Relaxed structures: I-4 Zr3Te(110) on Pnma PdSi(111)

3 cells of Zr3Te(110) on 3 of PdSi(111), with [1-11] along [10-1]; the film is strained by +0.7% and −2.5% in the plane and +0.9% along its normal. The learned potential PET-MAD placed the film on the substrate, for up to three pairs of terminations. DFT then relaxed up to 6 Å on each side of the interface, with the rest of the substrate held and the rest of the film rigid, and the same atoms of each slab alone.

The interface (60 Pd, 60 Si, 24 Te and 72 Zr atoms), relaxed in r2SCAN+rVV10:
216
Lattice="4.7817 6.8032 0 -14.8876 6.8032 0 0 0 43.2" pbc="T T F"
Pd -4.135 3.44 7.37
Pd -12.467 10.243 7.37
Pd -5.91 10.243 7.37
Pd -11.454 7.464 7.67
Pd -4.898 7.464 7.67
Pd 1.658 7.464 7.67
Si -0.844 1.195 8.129
Si -9.176 7.998 8.129
Si -2.619 7.998 8.129
Si -5.093 5.291 8.45
Si 1.464 5.291 8.45
Si -6.868 12.094 8.45
Pd -7.422 6.219 8.497
Pd -0.865 6.219 8.497
Pd -9.197 13.022 8.497
Si -8.979 4.405 8.583
Si -2.423 4.405 8.583
Si -10.754 11.208 8.583
Pd -6.68 3.47 8.796
Pd -0.124 3.47 8.796
Si -13.256 8.561 8.827
Si -6.7 8.561 8.827
Si -0.143 8.561 8.827
Pd -8.455 10.273 8.796
Pd -2.42 2.243 9.837
Pd -10.751 9.046 9.837
Pd -4.195 9.046 9.837
Pd -9.882 6.341 9.992
Pd -3.325 6.341 9.992
Pd 3.231 6.341 9.992
Si -14.031 6.822 10.779
Si -7.474 6.822 10.779
Si -0.918 6.822 10.779
Pd -5.716 5.086 10.986
Pd 0.841 5.086 10.986
Pd -7.49 11.889 10.986
Si -3.308 4.185 11.092
Si -11.639 10.988 11.092
Si -5.083 10.988 11.092
Si -0.72 3.244 11.183
Si -9.052 10.047 11.183
Si -2.495 10.047 11.183
Pd -4.888 2.331 11.288
Pd -13.219 9.134 11.288
Pd -6.663 9.134 11.288
Si -11.487 7.387 11.519
Si -4.931 7.387 11.519
Si 1.626 7.387 11.519
Pd -0.721 1.065 12.31
Pd -9.052 7.868 12.31
Pd -2.496 7.868 12.31
Pd -8.141 5.151 12.577
Pd -1.585 5.151 12.577
Pd -9.916 11.954 12.577
Si -5.722 5.597 13.368
Si 0.834 5.597 13.368
Si -7.497 12.4 13.368
Pd -3.976 3.873 13.584
Pd 2.581 3.873 13.584
Pd -5.75 10.677 13.584
Si -1.557 2.979 13.739
Si -9.888 9.782 13.739
Si -3.332 9.782 13.739
Si 1.014 2.011 13.757
Si -7.317 8.814 13.757
Si -0.76 8.814 13.757
Pd -11.455 7.919 13.913
Pd -4.898 7.919 13.913
Pd 1.658 7.919 13.913
Si -9.708 6.196 14.129
Si -3.151 6.196 14.129
Si 3.405 6.196 14.129
Pd -13.788 6.647 14.938
Pd -7.322 6.67 14.95
Pd -0.683 6.552 14.96
Pd 0.209 3.809 15.249
Pd -6.409 3.991 15.22
Pd -8.153 10.743 15.172
Si -4.045 4.519 16.05
Si 2.611 4.502 15.978
Pd -10.53 9.557 16.047
Pd -4.161 9.677 15.963
Pd -2.321 2.787 16.063
Si -1.482 8.521 16.113
Si -5.826 11.339 16.107
Pd -3.248 6.875 16.334
Pd 3.365 6.84 16.416
Si -12.08 7.691 16.381
Si -5.613 7.7 16.404
Si -8.061 8.617 16.379
Si 0.995 7.651 16.474
Pd -9.709 6.823 16.617
Si -9.848 11.909 16.755
Si -8.019 5.039 16.853
Si -1.518 5.046 16.875
Si -0.229 2.046 17.204
Pd 0.875 5.462 17.436
Pd -7.513 12.395 17.441
Pd -5.663 5.486 17.622
Pd -12.856 9.589 17.602
Pd -4.742 2.703 17.726
Pd -6.19 9.578 17.989
Pd -2.707 8.952 18.082
Pd -8.988 9.924 18.287
Pd -1.642 3.276 18.756
Pd -3.114 5.767 18.795
Si -4.767 7.68 18.804
Pd -0.651 0.496 19.097
Si -12.822 7.617 19.131
Pd -8.049 5.811 19.183
Si -0.757 5.709 19.328
Si -9.381 12.137 19.325
Si -4.213 10.349 19.377
Si 1.892 6.182 19.513
Si -9.717 7.875 19.535
Si -11.172 10.095 19.482
Si -6.373 3.757 19.601
Si -7.285 8.126 19.608
Si 0.224 8.115 19.729
Si -3.824 3.687 19.761
Zr -11.015 5.478 19.932
Zr 0.87 3.411 20.037
Zr -2.501 7.96 20.471
Zr -5.329 5.961 20.875
Zr -2.092 1.546 21.148
Zr -8.748 10.189 21.154
Zr -5.657 9.229 21.421
Zr -14.001 7.013 21.54
Zr -2.268 4.815 21.554
Zr 3.222 4.998 21.607
Zr -11.458 8.41 21.629
Zr 0.181 6.406 21.832
Zr -8.004 4.118 21.861
Zr -8.398 7.131 21.863
Zr -5.037 2.798 21.962
Zr 0.55 2.888 23.029
Zr -11.014 5.087 23.013
Zr -2.848 7.379 23.208
Te -5.875 7.32 23.543
Te -9.206 11.847 23.605
Te -2.443 2.908 23.682
Te 1.523 5.334 24.174
Te -10.109 7.583 24.167
Te -6.719 3.093 24.275
Zr -4.448 4.945 24.342
Zr 3.73 7.2 24.268
Zr -7.796 9.371 24.305
Zr 0.264 7.984 24.744
Zr -11.286 10.19 24.717
Zr -7.977 5.719 24.767
Zr -12.903 7.548 24.816
Zr -4.77 9.811 24.823
Zr -1.308 5.313 24.882
Zr 0.735 3.371 26.405
Zr -10.784 5.639 26.405
Zr -2.633 7.907 26.405
Zr -2.361 2.622 26.611
Zr -5.729 7.157 26.611
Zr -9.098 11.693 26.611
Zr -6.091 3.875 26.926
Zr 2.06 6.142 26.926
Zr -9.459 8.41 26.926
Te -0.146 0.737 27.074
Te -3.515 5.272 27.074
Te -6.884 9.808 27.074
Te -8.129 5.881 27.617
Te 0.022 8.149 27.617
Te -11.497 10.417 27.617
Zr -0.849 5.34 28.186
Zr -12.368 7.608 28.186
Zr -4.218 9.876 28.186
Zr -3.714 3.566 29.445
Zr -7.083 8.102 29.445
Zr -10.451 12.637 29.445
Zr -0.795 2.475 29.492
Zr -4.164 7.011 29.492
Zr -7.533 11.546 29.492
Zr 1.608 4.198 29.843
Zr -9.911 6.466 29.843
Zr -1.761 8.734 29.843
Zr -6.663 4.955 29.946
Zr 1.488 7.223 29.946
Zr -10.031 9.491 29.946
Zr -1.179 5.16 31.166
Zr -12.698 7.428 31.166
Zr -4.547 9.695 31.166
Te -0.804 0.677 31.731
Te -4.173 5.213 31.731
Te -7.541 9.748 31.731
Te -8.424 5.392 32.262
Te -0.273 7.66 32.262
Te -11.792 9.928 32.262
Zr -2.793 2.717 32.504
Zr -6.162 7.253 32.504
Zr -9.531 11.788 32.504
Zr -6.241 3.516 32.829
Zr 1.909 5.784 32.829
Zr -9.61 8.052 32.829
Zr 0.312 3.052 32.97
Zr -11.207 5.32 32.97
Zr -3.057 7.588 32.97
Zr -0.815 5.537 34.282
Zr -12.334 7.805 34.282
Zr -4.183 10.073 34.282
Zr -0.738 0.412 34.591
Zr -4.107 4.947 34.591
Zr -7.475 9.483 34.591
Zr -7.884 6.293 34.923
Zr 0.267 8.561 34.923
Zr -11.252 10.828 34.923
Te -1.845 3.073 35.357
Te -5.213 7.608 35.357
Te -8.582 12.144 35.357
Te -6.52 3.782 35.878
Te 1.63 6.05 35.878
Te -9.889 8.318 35.878

The strained slab of I-4 Zr3Te(110) alone (24 Te and 72 Zr atoms), relaxed in r2SCAN+rVV10:
96
Lattice="4.7817 6.8032 0 -14.8876 6.8032 0 0 0 28.8" pbc="T T F"
Zr 0.71 3.267 6.614
Zr -10.809 5.534 6.615
Zr -2.658 7.8 6.614
Zr -1.739 1.326 7.544
Zr -5.108 5.86 7.545
Zr -8.477 10.396 7.544
Zr -2.255 4.765 7.779
Zr -13.775 7.034 7.78
Zr -5.625 9.302 7.78
Zr -8.082 4.115 8.078
Zr 0.068 6.383 8.078
Zr -11.45 8.65 8.078
Zr -4.942 2.62 8.158
Zr 3.208 4.888 8.158
Zr -8.312 7.156 8.158
Zr 0.627 2.846 9.389
Zr -10.892 5.114 9.39
Zr -2.741 7.381 9.389
Te -2.37 2.866 9.927
Te -5.738 7.401 9.927
Te -9.107 11.937 9.927
Te -6.657 3.082 10.497
Te 1.493 5.35 10.497
Te -10.026 7.617 10.497
Zr -4.378 4.887 10.577
Zr 3.772 7.155 10.577
Zr -7.747 9.423 10.577
Zr -7.846 5.732 10.946
Zr 0.304 7.999 10.946
Zr -11.215 10.267 10.946
Zr -1.297 5.29 11.179
Zr -12.816 7.557 11.179
Zr -4.665 9.825 11.178
Zr 0.782 3.342 12.686
Zr -10.737 5.61 12.686
Zr -2.586 7.878 12.686
Zr -2.313 2.593 12.892
Zr -5.682 7.128 12.892
Zr -9.051 11.664 12.892
Zr -6.044 3.846 13.207
Zr 2.107 6.113 13.207
Zr -9.412 8.381 13.207
Te -0.099 0.708 13.355
Te -3.468 5.243 13.355
Te -6.837 9.779 13.355
Te -8.082 5.853 13.899
Te 0.069 8.12 13.899
Te -11.45 10.388 13.899
Zr -0.802 5.311 14.468
Zr -12.321 7.579 14.468
Zr -4.17 9.847 14.468
Zr -3.667 3.538 15.726
Zr -7.036 8.073 15.726
Zr -10.404 12.608 15.726
Zr -0.748 2.446 15.773
Zr -4.117 6.982 15.773
Zr -7.486 11.517 15.773
Zr 1.655 4.169 16.125
Zr -9.864 6.437 16.125
Zr -1.713 8.705 16.125
Zr -6.616 4.926 16.227
Zr 1.535 7.194 16.227
Zr -9.984 9.462 16.227
Zr -1.132 5.131 17.447
Zr -12.651 7.399 17.447
Zr -4.5 9.666 17.447
Te -0.757 0.648 18.013
Te -4.126 5.184 18.013
Te -7.494 9.719 18.013
Te -8.376 5.363 18.544
Te -0.226 7.631 18.544
Te -11.745 9.899 18.544
Zr -2.746 2.688 18.785
Zr -6.115 7.224 18.785
Zr -9.484 11.759 18.785
Zr -6.194 3.487 19.111
Zr 1.956 5.755 19.111
Zr -9.563 8.023 19.111
Zr 0.359 3.023 19.251
Zr -11.16 5.291 19.251
Zr -3.01 7.559 19.251
Zr -0.768 5.508 20.563
Zr -12.287 7.776 20.563
Zr -4.136 10.044 20.563
Zr -0.691 0.383 20.872
Zr -4.06 4.918 20.872
Zr -7.428 9.454 20.872
Zr -7.837 6.264 21.204
Zr 0.314 8.532 21.204
Zr -11.205 10.8 21.204
Te -1.798 3.044 21.639
Te -5.166 7.579 21.639
Te -8.535 12.115 21.639
Te -6.473 3.753 22.159
Te 1.678 6.021 22.159
Te -9.841 8.289 22.159

The interface (60 Pd, 60 Si, 24 Te and 72 Zr atoms), relaxed in r2SCAN+rVV10:
216
Lattice="4.7817 6.8032 0 -14.8876 6.8032 0 0 0 43.2" pbc="T T F"
Pd -11.442 7.293 7.423
Pd -4.885 7.293 7.423
Pd 1.671 7.293 7.423
Si -0.813 1.084 7.806
Si -9.144 7.887 7.806
Si -2.588 7.887 7.806
Si -4.932 5.044 8.051
Si 1.625 5.044 8.051
Si -6.706 11.847 8.051
Si -9.128 4.408 8.184
Si -2.572 4.408 8.184
Pd -7.421 6.141 8.154
Pd -0.865 6.141 8.154
Si -10.903 11.211 8.184
Pd -9.196 12.944 8.154
Pd -6.633 3.381 8.383
Pd -0.076 3.381 8.383
Pd -8.408 10.184 8.383
Si -13.214 8.51 8.505
Si -6.657 8.51 8.505
Si -0.101 8.51 8.505
Pd -2.452 2.253 9.414
Pd -10.783 9.056 9.414
Pd -4.227 9.056 9.414
Pd -9.847 6.35 9.739
Pd -3.291 6.35 9.739
Pd 3.266 6.35 9.739
Si -14.014 6.813 10.409
Si -7.457 6.813 10.409
Si -0.901 6.813 10.409
Pd -5.714 5.052 10.621
Pd 0.842 5.051 10.621
Pd -7.489 11.855 10.621
Si -3.305 4.153 10.721
Si -11.636 10.957 10.721
Si -5.08 10.957 10.721
Si -0.719 3.221 10.785
Si -9.05 10.024 10.785
Si -2.494 10.024 10.785
Pd -4.871 2.309 10.979
Pd -13.202 9.112 10.979
Pd -6.646 9.112 10.979
Si -11.482 7.374 11.167
Si -4.925 7.374 11.167
Si 1.631 7.374 11.167
Pd -0.709 1.068 11.972
Pd -9.04 7.871 11.972
Pd -2.484 7.871 11.972
Pd -8.137 5.14 12.222
Pd -1.581 5.14 12.222
Pd -9.912 11.943 12.222
Si -5.722 5.597 13.007
Si 0.834 5.597 13.007
Si -7.497 12.4 13.007
Pd -3.976 3.873 13.223
Pd 2.581 3.873 13.223
Pd -5.75 10.677 13.223
Si 1.014 2.011 13.396
Si -1.557 2.979 13.378
Si -7.317 8.814 13.396
Si -0.76 8.814 13.396
Si -9.888 9.782 13.378
Si -3.332 9.782 13.378
Pd -11.455 7.919 13.552
Pd -4.898 7.919 13.552
Pd 1.658 7.919 13.552
Si -9.708 6.196 13.768
Si -3.151 6.196 13.768
Si 3.405 6.196 13.768
Pd -13.87 6.635 14.488
Pd -0.739 6.641 14.55
Pd -7.268 6.659 14.573
Pd -6.345 3.891 14.823
Pd -8.135 10.739 14.843
Pd 0.198 3.925 14.861
Si -3.95 4.374 15.638
Si -5.662 11.191 15.609
Si 2.549 4.434 15.653
Pd -10.526 9.437 15.795
Pd -3.933 9.423 15.786
Si 0.128 1.726 15.905
Pd -2.146 2.659 15.876
Si -12.043 7.535 15.907
Si -5.509 7.605 16.041
Si -8.089 8.584 16.008
Pd 3.374 6.681 16.146
Si 1.006 7.535 16.123
Si -1.576 8.485 16.084
Pd -9.613 6.724 16.217
Pd -3.121 6.654 16.21
Si -9.767 11.757 16.307
Si -7.909 4.955 16.39
Si -1.335 4.953 16.524
Pd -5.606 5.482 17.083
Pd -4.558 2.672 17.204
Pd 1.876 2.712 17.212
Pd -7.176 12.203 17.203
Pd 0.953 5.435 17.303
Pd -6.339 9.505 17.394
Si -13.221 7.254 18.014
Si -3.899 10.072 18.103
Si -10.524 9.977 18.204
Pd -0.587 1.567 18.375
Si -2.431 3.388 18.429
Pd -8.675 8.473 18.588
Pd -7.949 5.753 18.737
Pd -1.683 5.867 18.703
Si -10.225 6.67 18.745
Pd -9.879 12.335 18.658
Si -4.039 6.13 18.771
Si -6.252 7.524 18.766
Si -7.901 10.687 19.043
Si 2.985 6.614 19.389
Pd -4.637 3.97 19.526
Pd 2.653 4.195 19.473
Si 0.65 6.463 19.533
Pd -0.911 8.345 19.487
Pd -5.496 11.142 19.488
Si -13.24 8.856 19.627
Si -7.001 3.786 19.716
Zr -0.255 3.903 20.143
Zr -3.801 8.388 20.209
Zr -12.275 6.262 20.341
Zr -2.861 1.835 20.871
Zr -6.095 6.135 21.097
Zr -9.742 10.702 21.119
Zr -6.814 9.52 21.343
Zr -0.051 0.678 21.434
Zr -3.189 5.173 21.447
Zr -9.41 7.431 21.417
Zr -8.905 4.391 21.798
Zr 2.125 5.467 21.832
Zr -0.855 6.723 21.826
Zr -5.923 2.94 21.94
Zr -12.383 9.106 22.02
Zr -0.464 3.249 23.082
Zr -3.865 7.746 23.073
Zr -7.213 12.207 23.105
Te -3.432 3.21 23.547
Te -6.912 7.662 23.511
Te -10.194 12.32 23.552
Te 0.474 5.699 24.23
Te -11.004 7.878 24.189
Zr -8.829 9.776 24.229
Te -2.912 10.188 24.23
Zr -5.43 5.24 24.258
Zr 2.719 7.571 24.279
Zr -8.925 5.984 24.706
Zr -0.744 8.339 24.729
Zr -12.217 10.6 24.685
Zr -13.851 7.91 24.846
Zr -5.752 10.118 24.785
Zr -2.347 5.638 24.852
Zr -0.258 3.7 26.38
Zr -11.777 5.968 26.38
Zr -3.626 8.236 26.38
Zr -3.354 2.951 26.585
Zr -6.722 7.486 26.585
Zr -10.091 12.022 26.585
Zr -7.084 4.204 26.901
Zr 1.067 6.472 26.901
Zr -10.452 8.739 26.901
Te -1.139 1.066 27.049
Te -4.508 5.601 27.049
Te -7.877 10.137 27.049
Te 2.397 3.943 27.592
Te -9.121 6.211 27.592
Te -0.971 8.478 27.592
Zr -1.842 5.669 28.161
Zr -13.361 7.937 28.161
Zr -5.211 10.205 28.161
Zr -4.707 3.896 29.42
Zr 3.443 6.163 29.42
Zr -8.076 8.431 29.42
Zr -1.788 2.804 29.467
Zr -5.157 7.34 29.467
Zr -8.526 11.875 29.467
Zr 0.615 4.527 29.818
Zr -10.904 6.795 29.818
Zr -2.753 9.063 29.818
Zr -7.656 5.284 29.921
Zr 0.495 7.552 29.921
Zr -11.024 9.82 29.921
Zr -2.172 5.489 31.141
Zr -13.691 7.757 31.141
Zr -5.54 10.025 31.141
Te -1.797 1.006 31.706
Te -5.166 5.542 31.706
Te -8.534 10.077 31.706
Te 2.103 3.454 32.237
Te -9.416 5.721 32.237
Te -1.266 7.989 32.237
Zr -3.786 3.046 32.479
Zr -7.155 7.582 32.479
Zr -10.524 12.117 32.479
Zr -7.234 3.845 32.804
Zr 0.916 6.113 32.804
Zr -10.603 8.381 32.804
Zr -0.681 3.382 32.945
Zr -12.2 5.649 32.945
Zr -4.05 7.917 32.945
Zr -1.808 5.866 34.257
Zr -13.327 8.134 34.257
Zr -5.176 10.402 34.257
Zr -5.1 5.276 34.566
Zr 3.051 7.544 34.566
Zr -8.468 9.812 34.566
Zr 2.642 4.354 34.898
Zr -8.877 6.622 34.898
Zr -0.726 8.89 34.898
Te -2.838 3.402 35.332
Te -6.206 7.937 35.332
Te -9.575 12.473 35.332
Te -7.513 4.112 35.853
Te 0.637 6.379 35.853
Te -10.881 8.647 35.853

The interface (60 Pd, 60 Si, 24 Te and 72 Zr atoms), relaxed in r2SCAN+rVV10:
216
Lattice="4.7817 6.8032 0 -14.8876 6.8032 0 0 0 43.2" pbc="T T F"
Si -2.427 2.334 7.537
Si -10.758 9.137 7.537
Si -4.202 9.137 7.537
Si -10.91 5.691 7.734
Si -4.354 5.691 7.734
Si 2.203 5.691 7.734
Si -13.3 6.335 7.749
Si -6.744 6.335 7.749
Si -0.188 6.335 7.749
Pd -0.757 0.563 7.772
Pd -9.088 7.367 7.772
Pd -2.532 7.367 7.772
Pd -8.381 4.612 8.028
Pd -1.824 4.613 8.028
Pd -10.155 11.416 8.028
Si -0.019 2.949 8.14
Si -8.351 9.752 8.14
Si -1.794 9.752 8.14
Pd -4.279 3.467 8.839
Pd 2.277 3.467 8.839
Pd -6.054 10.27 8.839
Pd -11.643 7.596 9.313
Pd -5.087 7.596 9.313
Pd 1.47 7.596 9.313
Si -0.884 1.265 10.02
Si -9.215 8.068 10.02
Si -2.659 8.068 10.02
Si -11.613 5.376 10.282
Si -5.056 5.376 10.282
Si 1.5 5.376 10.282
Pd -7.489 6.286 10.25
Pd -0.933 6.286 10.25
Pd -9.264 13.089 10.25
Si -9.09 4.442 10.359
Si -2.533 4.442 10.359
Si -10.864 11.246 10.359
Pd -6.626 3.557 10.626
Pd -0.069 3.557 10.626
Pd -8.4 10.361 10.626
Si -13.244 8.633 10.74
Si -6.687 8.633 10.74
Si -0.131 8.633 10.74
Pd -2.482 2.304 11.582
Pd -10.813 9.107 11.582
Pd -4.257 9.107 11.582
Pd -9.919 6.381 11.812
Pd -3.362 6.381 11.812
Pd 3.194 6.381 11.812
Si -14.054 6.844 12.607
Si -7.497 6.844 12.607
Si -0.941 6.844 12.607
Pd -5.75 5.121 12.823
Pd 0.806 5.121 12.823
Pd -7.525 11.924 12.823
Si -0.76 3.258 12.996
Si -3.332 4.226 12.979
Si -9.092 10.061 12.996
Si -2.535 10.061 12.996
Si -11.663 11.03 12.979
Si -5.106 11.03 12.979
Pd -4.898 2.364 13.152
Pd 1.658 2.364 13.152
Pd -6.673 9.167 13.152
Si -11.482 7.444 13.368
Si -4.926 7.444 13.368
Si 1.63 7.444 13.368
Pd -0.733 1.086 14.159
Pd -9.064 7.889 14.159
Pd -2.507 7.89 14.159
Pd -8.174 5.179 14.396
Pd -1.606 5.198 14.384
Pd -9.93 12.007 14.435
Si -12.299 5.669 15.239
Si -5.743 5.562 15.278
Si 0.82 5.674 15.258
Pd 2.558 3.946 15.418
Pd -5.733 10.726 15.448
Si -1.527 2.938 15.487
Pd -3.885 3.857 15.482
Si -3.268 9.813 15.476
Si -7.358 8.938 15.58
Si -9.945 9.85 15.567
Si 0.995 2.065 15.698
Pd -4.947 7.923 15.729
Si -0.714 8.748 15.717
Pd 1.64 7.941 15.763
Pd -11.485 7.995 15.767
Si -9.766 6.237 16.033
Si -3.215 6.263 16.023
Si 3.452 6.339 16.056
Pd -7.457 6.8 16.588
Pd -13.822 6.735 16.816
Pd -6.311 3.863 16.912
Pd -0.85 6.563 16.855
Pd 0.127 3.902 17.008
Pd -8.219 10.82 16.96
Si -2.304 4.358 17.36
Pd -4.107 9.616 17.737
Si 2.623 4.713 17.777
Si -5.776 11.33 17.884
Pd -10.532 9.653 18.049
Si -2.032 8.224 18.1
Si -8.338 8.643 18.079
Si -5.952 7.932 18.169
Si -12.084 7.813 18.272
Pd 3.373 6.952 18.41
Pd -9.791 6.848 18.479
Pd -3.848 6.818 18.527
Pd -3.162 2.395 18.598
Si -9.798 11.876 18.672
Si -4.5 4.431 18.877
Si -0.632 2.543 18.96
Pd -6.484 5.818 19.073
Pd 1.83 2.958 19.17
Pd 0.88 5.522 19.226
Pd -12.198 5.666 19.177
Si -8.625 4.885 19.44
Si -0.161 7.637 19.496
Pd -6.658 3.182 19.553
Pd -6.983 9.846 19.571
Zr -1.879 4.985 19.911
Zr -14.161 7.276 20.177
Zr -4.619 9.151 20.319
Zr -7.972 7.45 20.837
Zr 3.266 5.053 20.889
Zr -1.889 1.691 21.223
Zr -4.491 2.953 21.227
Zr -11.195 8.587 21.175
Zr -4.879 6.189 21.303
Zr -8.782 10.914 21.265
Zr -10.646 5.444 21.44
Zr 0.521 3.356 21.551
Zr -2.289 7.838 21.562
Zr 0.435 6.445 21.801
Zr -7.589 4.364 21.854
Zr -2.117 4.419 22.898
Zr -13.807 6.633 23.003
Zr -5.572 8.911 22.969
Te -8.656 8.89 23.328
Te 2.941 6.636 23.44
Te -5.112 4.47 23.577
Te -12.777 9.15 23.892
Te -9.457 4.63 24.054
Te -1.264 6.878 24.107
Zr -10.548 10.957 24.135
Zr -3.802 1.907 24.169
Zr -7.167 6.508 24.155
Zr -10.706 7.24 24.525
Zr -2.478 9.551 24.541
Zr 0.889 4.929 24.554
Zr -7.485 11.323 24.631
Zr -0.706 2.269 24.679
Zr -4.036 6.863 24.753
Zr -1.993 4.886 26.237
Zr -13.512 7.154 26.237
Zr -5.362 9.421 26.237
Zr -5.089 4.137 26.442
Zr 3.061 6.404 26.442
Zr -8.458 8.672 26.442
Zr -8.819 5.389 26.758
Zr -0.669 7.657 26.758
Zr -12.188 9.925 26.758
Te -2.875 2.252 26.906
Te -6.244 6.787 26.906
Te -9.612 11.323 26.906
Te 0.662 5.128 27.449
Te -10.857 7.396 27.449
Te -2.707 9.664 27.449
Zr -0.209 2.319 28.018
Zr -3.578 6.855 28.018
Zr -6.946 11.39 28.018
Zr -3.524 3.99 29.324
Zr -6.443 5.081 29.276
Zr 1.708 7.349 29.276
Zr -6.893 8.525 29.324
Zr -9.811 9.617 29.276
Zr -10.261 13.061 29.324
Zr -1.12 5.713 29.675
Zr -12.639 7.981 29.675
Zr -4.489 10.249 29.675
Zr 2.128 4.202 29.777
Zr -9.391 6.47 29.777
Zr -1.241 8.738 29.777
Zr -0.539 2.139 30.998
Zr -3.907 6.675 30.998
Zr -7.276 11.21 30.998
Te -3.533 2.192 31.563
Te -6.901 6.727 31.563
Te -10.27 11.263 31.563
Te 0.367 4.639 32.094
Te -11.152 6.907 32.094
Te -3.002 9.175 32.094
Zr -5.522 4.232 32.336
Zr 2.628 6.5 32.336
Zr -8.891 8.768 32.336
Zr -8.97 5.031 32.661
Zr -0.819 7.299 32.661
Zr -12.338 9.566 32.661
Zr -2.417 4.567 32.802
Zr -13.936 6.835 32.802
Zr -5.785 9.103 32.802
Zr -0.175 2.516 34.114
Zr -3.543 7.052 34.114
Zr -6.912 11.587 34.114
Zr -3.467 1.927 34.423
Zr -6.835 6.462 34.423
Zr -10.204 10.998 34.423
Zr 0.907 5.54 34.755
Zr -10.612 7.808 34.755
Zr -2.462 10.076 34.755
Te -4.573 4.588 35.189
Te 3.577 6.855 35.189
Te -7.942 9.123 35.189
Te -9.249 5.297 35.71
Te -1.098 7.565 35.71
Te -12.617 9.833 35.71
